Relaxed structures from a DFT study of the Σ5 (310)[001] symmetric tilt grain boundary in rock-salt ZrN

They can include metastable forms and reference structures, such as a clean host or a free molecule. Learned potentials proposed many of the starting structures, and made any amorphous part.

One form of the boundary (32 N and 32 Zr atoms), relaxed in r2SCAN:
64
Lattice="4.5859 0 0 0 7.2509 0 0 0 24.5682" pbc="T T T"
N 1.146 2.19 0.078
Zr 3.439 2.211 0.069
Zr 1.146 7.25 0.713
N 3.439 7.236 0.752
N 1.146 5.096 1.565
Zr 3.439 5.081 1.554
N 3.439 2.932 2.309
Zr 1.146 2.899 2.355
N 1.146 0.704 2.795
Zr 3.439 0.722 2.783
N 3.439 5.929 3.768
Zr 1.146 6.029 3.967
N 1.146 3.689 4.417
Zr 3.439 3.698 4.42
N 1.146 0.063 5.802
Zr 3.439 0.073 5.799
Zr 1.146 2.403 6.252
N 3.439 2.303 6.451
N 1.146 4.33 7.424
Zr 3.439 4.347 7.436
Zr 1.146 6.525 7.864
N 3.439 6.558 7.91
N 1.146 1.47 8.654
Zr 3.439 1.456 8.665
Zr 1.146 3.625 9.506
N 3.439 3.61 9.467
N 1.146 5.816 10.141
Zr 3.439 5.836 10.15
N 3.439 0.764 10.844
Zr 1.146 0.697 10.897
Zr 3.439 2.929 11.606
N 1.146 2.861 11.659
Zr 1.146 5.04 12.353
N 3.439 5.061 12.363
N 1.146 0.015 13.036
Zr 3.439 0.001 12.997
Zr 1.146 2.17 13.838
N 3.439 2.155 13.849
N 1.146 4.319 14.593
Zr 3.439 4.352 14.639
Zr 1.146 6.529 15.067
N 3.439 6.547 15.079
N 1.146 1.322 16.052
Zr 3.439 1.222 16.251
Zr 1.146 3.553 16.704
N 3.439 3.562 16.701
Zr 1.146 7.178 18.083
N 3.439 7.188 18.086
Zr 3.439 4.848 18.536
N 1.146 4.947 18.735
Zr 1.146 2.903 19.72
N 3.439 2.921 19.708
Zr 3.439 0.726 20.148
N 1.146 0.693 20.194
Zr 1.146 5.795 20.95
N 3.439 5.781 20.938
N 1.146 3.64 21.751
Zr 3.439 3.626 21.791
Zr 1.146 1.415 22.434
N 3.439 1.435 22.425
N 1.146 6.487 23.128
Zr 3.439 6.554 23.181
Zr 1.146 4.322 23.89
N 3.439 4.39 23.943

One form of the boundary (70 N and 70 Zr atoms), relaxed in r2SCAN:
140
Lattice="4.5859 0 0 0 14.5019 0 0 0 27.3798" pbc="T T T"
Zr 3.439 5.953 -0.001
N 1.146 13.216 0.012
N 1.146 5.979 0.076
Zr 1.146 3.777 0.693
N 3.439 3.773 0.738
N 3.439 11.059 0.746
Zr 1.146 11.072 0.794
N 1.146 1.585 1.363
Zr 3.439 1.564 1.371
N 1.146 8.843 1.493
Zr 3.439 8.895 1.549
N 3.439 6.659 2.24
Zr 1.146 13.967 2.203
N 3.439 13.973 2.196
Zr 1.146 6.658 2.266
Zr 3.439 4.411 2.943
N 1.146 4.492 2.912
Zr 3.439 11.833 2.901
N 1.146 11.818 2.969
Zr 1.146 2.303 3.436
N 3.439 2.278 3.457
Zr 1.146 9.616 3.622
N 3.439 9.605 3.724
N 1.146 7.386 4.397
N 1.146 0.272 4.483
Zr 3.439 0.31 4.518
Zr 3.439 7.305 4.513
Zr 1.146 12.51 5.027
Zr 1.146 5.114 5.1
N 3.439 5.121 5.08
N 3.439 12.595 5.104
Zr 3.439 10.418 5.718
N 1.146 10.43 5.861
N 3.439 1.442 6.45
Zr 1.146 8.301 6.44
Zr 1.146 1.521 6.473
N 3.439 8.328 6.477
Zr 3.439 3.795 6.843
N 1.146 3.661 7.125
Zr 1.146 5.626 8.127
N 3.439 5.627 8.122
N 1.146 0.71 8.497
Zr 3.439 0.758 8.537
N 1.146 7.832 8.648
Zr 3.439 7.848 8.596
N 3.439 2.764 9.303
N 3.439 10.004 9.34
Zr 1.146 2.805 9.383
Zr 1.146 9.99 9.454
N 1.146 12.136 10.048
Zr 3.439 12.102 10.068
N 1.146 4.944 10.178
Zr 3.439 4.88 10.179
Zr 1.146 14.307 10.591
N 3.439 14.338 10.7
N 3.439 7.081 10.841
Zr 1.146 7.117 10.858
N 1.146 1.995 11.492
Zr 3.439 1.98 11.502
N 1.146 9.292 11.511
Zr 3.439 9.251 11.579
Zr 1.146 11.449 12.243
N 3.439 11.473 12.158
Zr 1.146 4.191 12.308
N 3.439 4.167 12.351
N 1.146 13.643 12.849
Zr 3.439 13.643 12.887
Zr 3.439 6.376 13.049
N 1.146 6.353 13.054
Zr 1.146 1.293 13.648
N 3.439 1.286 13.702
Zr 1.146 8.549 13.689
N 3.439 8.523 13.765
N 1.146 3.443 14.436
N 1.146 10.729 14.428
Zr 3.439 10.725 14.382
Zr 3.439 3.43 14.483
Zr 1.146 12.937 15.061
N 3.439 12.917 15.053
Zr 1.146 5.606 15.239
N 3.439 5.659 15.183
N 1.146 0.528 15.886
Zr 3.439 0.534 15.893
N 1.146 7.843 15.93
Zr 3.439 7.844 15.956
Zr 1.146 2.669 16.591
N 3.439 10.01 16.602
Zr 1.146 10.091 16.633
N 3.439 2.684 16.659
N 1.146 12.224 17.147
Zr 3.439 12.199 17.126
Zr 3.439 4.886 17.312
N 1.146 4.897 17.413
N 3.439 7.116 18.087
Zr 1.146 7.197 18.203
Zr 1.146 14.192 18.208
N 3.439 14.23 18.172
Zr 3.439 1.992 18.717
N 1.146 1.907 18.794
N 1.146 9.381 18.77
Zr 3.439 9.388 18.79
Zr 1.146 4.084 19.408
N 3.439 4.072 19.551
Zr 3.439 6.201 20.13
N 1.146 13.059 20.14
N 1.146 6.173 20.167
Zr 3.439 12.981 20.163
Zr 1.146 10.707 20.533
N 3.439 10.841 20.814
N 1.146 8.875 21.812
Zr 3.439 8.876 21.816
Zr 1.146 13.744 22.227
N 3.439 13.792 22.187
Zr 1.146 6.654 22.286
N 3.439 6.67 22.338
N 1.146 4.498 23.03
N 1.146 11.738 22.993
Zr 3.439 4.512 23.144
Zr 3.439 11.696 23.073
N 3.439 2.366 23.738
Zr 1.146 2.4 23.758
Zr 1.146 9.622 23.869
N 3.439 9.558 23.868
Zr 3.439 0.195 24.281
N 1.146 0.164 24.39
N 1.146 7.421 24.531
Zr 3.439 7.385 24.548
N 3.439 5.209 25.201
Zr 1.146 12.522 25.192
N 3.439 12.507 25.182
Zr 1.146 5.251 25.269
N 1.146 3.029 25.848
Zr 3.439 3.053 25.933
N 1.146 10.335 26.041
Zr 3.439 10.311 25.998
N 3.439 0.859 26.539
Zr 1.146 0.859 26.577
Zr 1.146 8.125 26.739
N 3.439 8.149 26.744
Zr 3.439 13.209 27.338

One form of the boundary (64 N and 64 Zr atoms), relaxed in r2SCAN:
128
Lattice="4.5859 0 0 0 14.5019 0 0 0 24.6208" pbc="T T T"
N 1.146 12.712 0.381
Zr 3.439 12.716 0.365
N 1.146 5.442 0.519
Zr 3.439 5.446 0.525
Zr 1.146 10.52 1.133
Zr 1.146 3.219 1.192
N 3.439 3.26 1.174
N 3.439 10.533 1.152
Zr 3.439 1.054 1.648
N 1.146 1.051 1.681
N 1.146 8.362 1.903
Zr 3.439 8.378 1.924
N 3.439 13.535 2.606
N 3.439 6.195 2.716
Zr 1.146 13.561 2.709
Zr 1.146 6.203 2.835
N 1.146 11.318 3.165
Zr 3.439 11.351 3.165
N 1.146 3.889 3.303
Zr 3.439 3.988 3.291
N 3.439 9.37 4.216
Zr 1.146 9.603 4.58
Zr 3.439 14.416 4.724
N 1.146 14.49 4.709
N 1.146 7.239 4.797
Zr 3.439 7.166 4.782
Zr 1.146 2.352 4.926
N 3.439 2.119 5.29
N 1.146 11.14 6.203
Zr 3.439 11.239 6.215
N 1.146 4.067 6.341
Zr 3.439 4.1 6.341
Zr 1.146 13.454 6.671
Zr 1.146 6.31 6.797
N 3.439 13.446 6.79
N 3.439 6.284 6.9
N 1.146 1.111 7.603
Zr 3.439 1.127 7.582
N 1.146 8.302 7.825
Zr 3.439 8.305 7.858
Zr 1.146 10.47 8.314
N 3.439 10.511 8.332
Zr 1.146 3.269 8.373
N 3.439 3.282 8.354
N 1.146 12.693 8.987
Zr 3.439 12.697 8.981
N 1.146 5.461 9.125
Zr 3.439 5.465 9.141
N 3.439 0.379 9.713
Zr 1.146 0.341 9.782
Zr 1.146 7.602 9.941
N 3.439 7.623 9.905
N 1.146 2.541 10.525
Zr 3.439 2.555 10.484
N 1.146 9.769 10.594
Zr 3.439 9.821 10.557
N 3.439 11.984 11.222
Zr 1.146 4.696 11.333
N 3.439 4.71 11.291
Zr 1.146 11.932 11.26
N 1.146 14.13 11.911
Zr 3.439 14.151 11.876
Zr 3.439 6.91 12.035
N 1.146 6.872 12.103
Zr 1.146 1.786 12.676
N 3.439 1.79 12.692
Zr 1.146 9.056 12.836
N 3.439 9.06 12.829
Zr 3.439 3.981 13.443
N 1.146 3.969 13.463
N 1.146 11.242 13.485
Zr 3.439 11.283 13.503
Zr 1.146 13.448 13.958
N 3.439 13.451 13.992
Zr 1.146 6.124 14.234
N 3.439 6.14 14.214
N 1.146 0.967 14.917
Zr 3.439 0.941 15.019
N 1.146 8.307 15.026
Zr 3.439 8.299 15.145
Zr 1.146 3.151 15.475
N 3.439 3.184 15.476
Zr 1.146 10.514 15.601
N 3.439 10.613 15.613
N 1.146 5.132 16.527
Zr 3.439 4.899 16.891
N 3.439 0.012 17.019
Zr 1.146 0.085 17.034
Zr 1.146 7.336 17.092
N 3.439 7.263 17.108
Zr 3.439 12.15 17.236
N 1.146 12.382 17.6
Zr 1.146 3.263 18.526
N 3.439 3.362 18.513
Zr 1.146 10.402 18.652
N 3.439 10.435 18.651
Zr 3.439 1.048 18.982
N 1.146 1.056 19.101
Zr 3.439 8.192 19.108
N 1.146 8.218 19.21
Zr 1.146 13.375 19.893
N 3.439 13.391 19.913
N 3.439 6.2 20.135
Zr 1.146 6.197 20.169
N 1.146 3.991 20.642
Zr 3.439 4.032 20.624
N 1.146 11.219 20.664
Zr 3.439 11.232 20.684
Zr 1.146 1.805 21.291
N 3.439 1.809 21.298
N 3.439 9.041 21.435
Zr 1.146 9.037 21.451
N 1.146 14.123 22.023
Zr 3.439 14.161 22.092
N 1.146 6.879 22.215
Zr 3.439 6.9 22.251
Zr 1.146 11.947 22.794
N 3.439 11.961 22.835
Zr 1.146 4.681 22.867
N 3.439 4.733 22.905
N 1.146 2.518 23.532
Zr 3.439 2.57 23.57
N 1.146 9.792 23.602
Zr 3.439 9.806 23.643
Zr 1.146 0.351 24.186
N 3.439 0.372 24.222
Zr 1.146 7.592 24.345
N 3.439 7.63 24.414

One form of the boundary (34 N and 34 Zr atoms), relaxed in r2SCAN:
68
Lattice="4.5859 0 0 0 7.2509 0 0 0 27.2896" pbc="T T T"
Zr 3.439 5.801 0
N 1.146 5.811 0.079
Zr 1.146 3.625 0.767
N 3.439 3.625 0.767
N 1.146 1.44 1.456
Zr 3.439 1.45 1.534
Zr 1.146 6.546 2.249
N 3.439 6.519 2.22
N 1.146 4.358 2.936
Zr 3.439 4.356 2.889
Zr 1.146 2.146 3.645
N 3.439 2.163 3.711
N 1.146 7.23 4.418
Zr 3.439 7.165 4.488
Zr 1.146 4.988 5.037
N 3.439 5.062 5.097
Zr 3.439 2.954 5.718
N 1.146 2.931 5.891
N 3.439 0.826 6.52
Zr 1.146 0.881 6.516
N 1.146 0.826 8.659
Zr 3.439 0.881 8.663
N 3.439 2.931 9.288
Zr 1.146 2.954 9.461
Zr 3.439 4.988 10.142
N 1.146 5.062 10.082
Zr 1.146 7.165 10.691
N 3.439 7.23 10.761
Zr 3.439 2.146 11.534
N 1.146 2.163 11.468
N 3.439 4.358 12.243
Zr 1.146 4.356 12.291
Zr 3.439 6.546 12.93
N 1.146 6.519 12.959
Zr 1.146 1.45 13.645
N 3.439 1.44 13.723
N 1.146 3.625 14.412
Zr 3.439 3.625 14.412
N 3.439 5.811 15.1
Zr 1.146 5.801 15.179
N 1.146 0.732 15.865
Zr 3.439 0.705 15.893
Zr 1.146 2.895 16.533
N 3.439 2.893 16.58
Zr 3.439 5.105 17.289
N 1.146 5.088 17.356
N 3.439 0.021 18.063
Zr 1.146 0.086 18.132
N 1.146 2.189 18.742
Zr 3.439 2.263 18.682
Zr 1.146 4.297 19.363
N 3.439 4.32 19.535
N 1.146 6.424 20.164
Zr 3.439 6.37 20.16
Zr 1.146 6.37 22.308
N 3.439 6.424 22.304
N 1.146 4.32 22.933
Zr 3.439 4.297 23.106
N 3.439 2.189 23.727
Zr 1.146 2.263 23.787
Zr 3.439 0.086 24.336
N 1.146 0.021 24.406
N 3.439 5.088 25.113
Zr 1.146 5.105 25.179
N 1.146 2.893 25.888
Zr 3.439 2.895 25.935
Zr 1.146 0.705 26.575
N 3.439 0.732 26.604

One form of the boundary (34 N and 34 Zr atoms), relaxed in r2SCAN:
68
Lattice="4.5859 0 0 0 7.2509 0 0 0 26.8288" pbc="T T T"
Zr 1.146 1.432 0.585
N 3.439 1.41 0.617
N 1.146 6.519 1.413
Zr 3.439 6.502 1.442
Zr 1.146 4.297 2.161
N 3.439 4.356 2.19
Zr 3.439 2.148 2.625
N 1.146 2.143 2.689
N 3.439 0.047 3.602
Zr 1.146 0.087 3.651
N 1.146 5.077 4.3
Zr 3.439 5.095 4.332
N 1.146 1.295 5.494
Zr 3.439 1.225 5.559
N 3.439 3.444 5.83
Zr 1.146 3.5 5.856
Zr 1.146 0.807 7.605
N 3.439 0.82 7.609
N 1.146 2.937 8.151
Zr 3.439 3.077 8.186
Zr 1.146 5.051 9.02
N 3.439 5.087 9.064
Zr 3.439 7.218 9.632
N 1.146 7.244 9.733
Zr 1.146 2.207 10.378
N 3.439 2.201 10.393
N 1.146 4.369 11.142
Zr 3.439 4.356 11.198
N 3.439 6.57 11.834
Zr 1.146 6.549 11.873
N 1.146 1.457 12.597
Zr 3.439 1.472 12.607
Zr 1.146 3.603 13.331
N 3.439 3.615 13.366
N 1.146 5.841 14.031
Zr 3.439 5.819 13.999
N 3.439 0.732 14.827
Zr 1.146 0.748 14.856
N 1.146 2.895 15.605
Zr 3.439 2.953 15.576
Zr 1.146 5.103 16.04
N 3.439 5.107 16.104
N 1.146 7.204 17.016
Zr 3.439 7.164 17.065
Zr 1.146 2.156 17.746
N 3.439 2.174 17.715
N 3.439 5.956 18.909
Zr 1.146 6.026 18.974
N 1.146 3.807 19.244
Zr 3.439 3.751 19.27
N 1.146 6.431 21.023
Zr 3.439 6.444 21.019
Zr 1.146 4.173 21.601
N 3.439 4.314 21.566
Zr 3.439 2.2 22.435
N 1.146 2.164 22.479
Zr 1.146 0.033 23.047
N 3.439 0.007 23.147
N 1.146 5.05 23.808
Zr 3.439 5.044 23.792
Zr 1.146 2.895 24.613
N 3.439 2.882 24.556
N 1.146 0.681 25.249
Zr 3.439 0.702 25.287
Zr 1.146 5.779 26.021
N 3.439 5.794 26.012
Zr 3.439 3.648 26.745
N 1.146 3.636 26.78

The boundary's supercell (64 N and 64 Zr atoms), relaxed in r2SCAN:
128
Lattice="4.5859 7.2509 0 -4.5859 7.2509 0 0 0 24.5682" pbc="T T T"
Zr -1.147 2.207 0.062
N 1.146 2.187 0.08
N 1.147 9.438 0.08
Zr -1.146 9.458 0.062
Zr -3.44 7.245 0.711
N -1.146 7.228 0.749
Zr 1.147 7.245 0.711
N 3.439 7.228 0.749
Zr -1.147 5.072 1.563
N 1.146 5.094 1.573
Zr -1.146 12.323 1.563
N 1.147 12.345 1.573
N -1.146 2.933 2.305
N -1.147 10.184 2.305
Zr 1.147 2.889 2.351
Zr 1.146 10.139 2.351
N -3.439 7.945 2.794
N 1.146 7.945 2.794
Zr -1.147 7.975 2.774
Zr 3.44 7.975 2.774
N -1.146 5.931 3.768
N 3.439 5.931 3.768
Zr -3.439 6.017 3.948
Zr 1.146 6.018 3.948
Zr -1.147 3.669 4.436
N 1.146 3.669 4.423
Zr -1.147 10.92 4.436
N 1.146 10.92 4.423
N -3.44 7.297 5.795
Zr -1.147 7.299 5.782
N 1.146 7.297 5.795
Zr 3.439 7.298 5.782
Zr 1.146 2.394 6.272
Zr 1.147 9.644 6.272
N -1.146 2.308 6.45
N -1.146 9.559 6.45
N 1.146 4.323 7.423
Zr -1.147 4.353 7.443
Zr -1.146 11.604 7.443
N 1.146 11.574 7.423
Zr -3.439 6.516 7.867
Zr 1.146 6.516 7.867
N -1.147 6.561 7.911
N 3.44 6.561 7.911
N -3.439 8.723 8.644
N 1.147 8.723 8.644
Zr -1.147 8.701 8.654
Zr 3.44 8.701 8.654
N -1.146 3.606 9.468
Zr 1.147 3.622 9.506
N -1.147 10.857 9.468
Zr 1.146 10.873 9.507
N -3.44 5.816 10.137
N 1.147 5.816 10.137
Zr -1.146 5.835 10.155
Zr 3.439 5.835 10.155
N -1.146 8.015 10.841
N 3.439 8.015 10.841
Zr -3.44 7.952 10.894
Zr 1.147 7.952 10.894
Zr -1.147 2.928 11.606
Zr -1.146 10.179 11.606
N 1.146 2.864 11.66
N 1.147 10.115 11.661
Zr 1.146 5.044 12.346
Zr 1.147 12.295 12.346
N -1.147 5.064 12.364
N -1.146 12.314 12.364
N -3.439 7.274 13.033
Zr -1.147 7.257 12.995
N 1.146 7.274 13.033
Zr 3.44 7.257 12.995
Zr 1.146 2.179 13.847
Zr 1.147 9.43 13.847
N -1.147 2.157 13.857
N -1.146 9.407 13.857
N 1.147 4.318 14.589
Zr -1.146 4.363 14.635
Zr -1.147 11.613 14.635
N 1.146 11.569 14.589
Zr -3.44 6.526 15.058
Zr 1.147 6.526 15.059
N -1.146 6.557 15.078
N 3.439 6.556 15.078
N -3.439 8.571 16.052
N 1.146 8.571 16.052
Zr -1.146 8.484 16.232
Zr 3.439 8.485 16.232
N -1.146 3.582 16.707
Zr 1.147 3.582 16.72
N -1.146 10.832 16.707
Zr 1.147 10.833 16.72
Zr -3.439 7.204 18.066
N -1.146 7.205 18.079
Zr 1.147 7.203 18.066
N 3.44 7.205 18.079
Zr -1.147 4.857 18.556
Zr -1.146 12.108 18.556
N 1.146 4.943 18.734
N 1.146 12.194 18.734
N -1.146 2.928 19.707
Zr 1.146 2.898 19.727
Zr 1.147 10.149 19.727
N -1.146 10.179 19.707
N -3.44 7.94 20.196
N 1.147 7.94 20.195
Zr -1.146 7.986 20.151
Zr 3.439 7.986 20.151
Zr -3.44 5.801 20.938
N -1.147 5.779 20.928
Zr 1.147 5.801 20.938
N 3.439 5.779 20.928
Zr -1.146 3.628 21.791
N 1.147 3.645 21.752
Zr -1.147 10.879 21.79
N 1.146 10.896 21.752
Zr -3.439 8.667 22.439
N -1.147 8.686 22.421
Zr 1.146 8.667 22.439
N 3.44 8.686 22.421
N -3.439 6.487 23.125
N 1.146 6.487 23.125
Zr -1.147 6.55 23.178
Zr 3.44 6.55 23.178
Zr 1.146 4.323 23.891
N -1.147 4.387 23.945
N -1.146 11.638 23.945
Zr 1.147 11.574 23.89

The cleaved cell (32 N and 32 Zr atoms), relaxed in r2SCAN:
64
Lattice="4.5859 0 0 0 7.2509 0 0 0 37.5682" pbc="T T F"
N 1.149 0.182 7.235
Zr 3.442 0.21 7.358
N 3.442 2.219 7.891
Zr 1.149 2.196 8.083
N 1.149 4.334 8.68
Zr 3.442 4.249 8.782
Zr 1.149 6.442 9.242
N 3.442 6.527 9.293
Zr 3.442 1.447 10.143
N 1.149 1.46 10.098
N 3.442 3.652 10.849
Zr 1.149 3.662 10.919
N 1.149 5.825 11.535
Zr 3.442 5.848 11.483
Zr 1.149 0.72 12.269
N 3.442 0.75 12.301
Zr 3.442 2.941 12.986
N 1.149 2.88 13.057
N 3.442 5.089 13.734
Zr 1.149 5.063 13.76
N 1.149 0.032 14.411
Zr 3.442 0.024 14.418
Zr 1.149 2.184 15.229
N 3.442 2.18 15.231
N 1.149 4.339 15.987
Zr 3.442 4.37 16.029
Zr 1.149 6.546 16.463
N 3.442 6.553 16.486
N 1.149 1.345 17.46
Zr 3.442 1.242 17.637
Zr 1.149 3.558 18.09
N 3.442 3.574 18.093
Zr 1.149 7.183 19.479
N 3.442 7.2 19.475
Zr 3.442 4.867 19.931
N 1.149 4.97 20.108
Zr 1.149 2.921 21.106
N 3.442 2.927 21.082
Zr 3.442 0.744 21.539
N 1.149 0.713 21.581
Zr 1.149 5.81 22.34
N 3.442 5.806 22.337
Zr 3.442 3.65 23.15
N 1.149 3.658 23.157
Zr 1.149 1.438 23.808
N 3.442 1.463 23.834
N 1.149 6.506 24.512
Zr 3.442 6.567 24.582
Zr 1.149 4.345 25.299
N 3.442 4.376 25.267
N 1.149 2.2 26.033
Zr 3.442 2.223 26.086
Zr 1.149 0.037 26.649
N 3.442 0.027 26.719
Zr 3.442 5.072 27.425
N 1.149 5.086 27.471
Zr 1.149 2.816 28.326
N 3.442 2.901 28.275
Zr 3.442 0.623 28.786
N 1.149 0.708 28.888
Zr 1.149 5.822 29.485
N 3.442 5.844 29.678
Zr 3.442 3.835 30.21
N 1.149 3.807 30.333

The cleaved cell (32 N and 32 Zr atoms), relaxed in r2SCAN:
64
Lattice="4.5859 0 0 0 7.2509 0 0 0 37.5682" pbc="T T F"
N 1.149 1.801 7.231
Zr 3.442 1.82 7.336
N 3.442 3.818 7.908
Zr 1.149 3.804 8.111
N 1.149 5.942 8.67
Zr 3.442 5.87 8.759
Zr 1.149 0.788 9.25
N 3.442 0.904 9.282
N 1.149 3.043 10.123
Zr 3.442 3.066 10.143
Zr 1.149 5.222 10.906
N 3.442 5.261 10.859
N 1.149 0.2 11.499
Zr 3.442 0.232 11.453
Zr 1.149 2.36 12.319
N 3.442 2.341 12.387
N 1.149 4.511 13.101
Zr 3.442 4.56 13.102
Zr 1.149 6.737 13.566
N 3.442 6.754 13.564
N 1.149 1.539 14.526
Zr 3.442 1.442 14.71
Zr 1.149 3.767 15.193
N 3.442 3.798 15.188
Zr 1.149 0.17 16.556
N 3.442 0.177 16.574
Zr 3.442 5.078 17.039
N 1.149 5.164 17.227
Zr 1.149 3.118 18.196
N 3.442 3.135 18.17
N 1.149 0.902 18.695
Zr 3.442 0.944 18.661
Zr 1.149 6.012 19.423
N 3.442 5.985 19.395
N 1.149 3.846 20.225
Zr 3.442 3.841 20.264
Zr 1.149 1.625 20.942
N 3.442 1.632 20.895
N 1.149 6.706 21.628
Zr 3.442 6.744 21.656
Zr 1.149 4.539 22.382
N 3.442 4.579 22.417
N 1.149 2.377 23.127
Zr 3.442 2.364 23.084
Zr 1.149 0.208 23.813
N 3.442 0.208 23.862
N 1.149 5.266 24.522
Zr 3.442 5.275 24.561
N 3.442 3.085 25.248
Zr 1.149 3.086 25.316
N 1.149 0.924 26.025
Zr 3.442 0.946 26.056
Zr 1.149 6.008 26.67
N 3.442 6.002 26.727
Zr 3.442 3.797 27.422
N 1.149 3.805 27.465
Zr 1.149 1.534 28.31
N 3.442 1.632 28.252
Zr 3.442 6.615 28.801
N 1.149 6.693 28.911
Zr 1.149 4.543 29.468
N 3.442 4.556 29.662
Zr 3.442 2.555 30.216
N 1.149 2.532 30.337
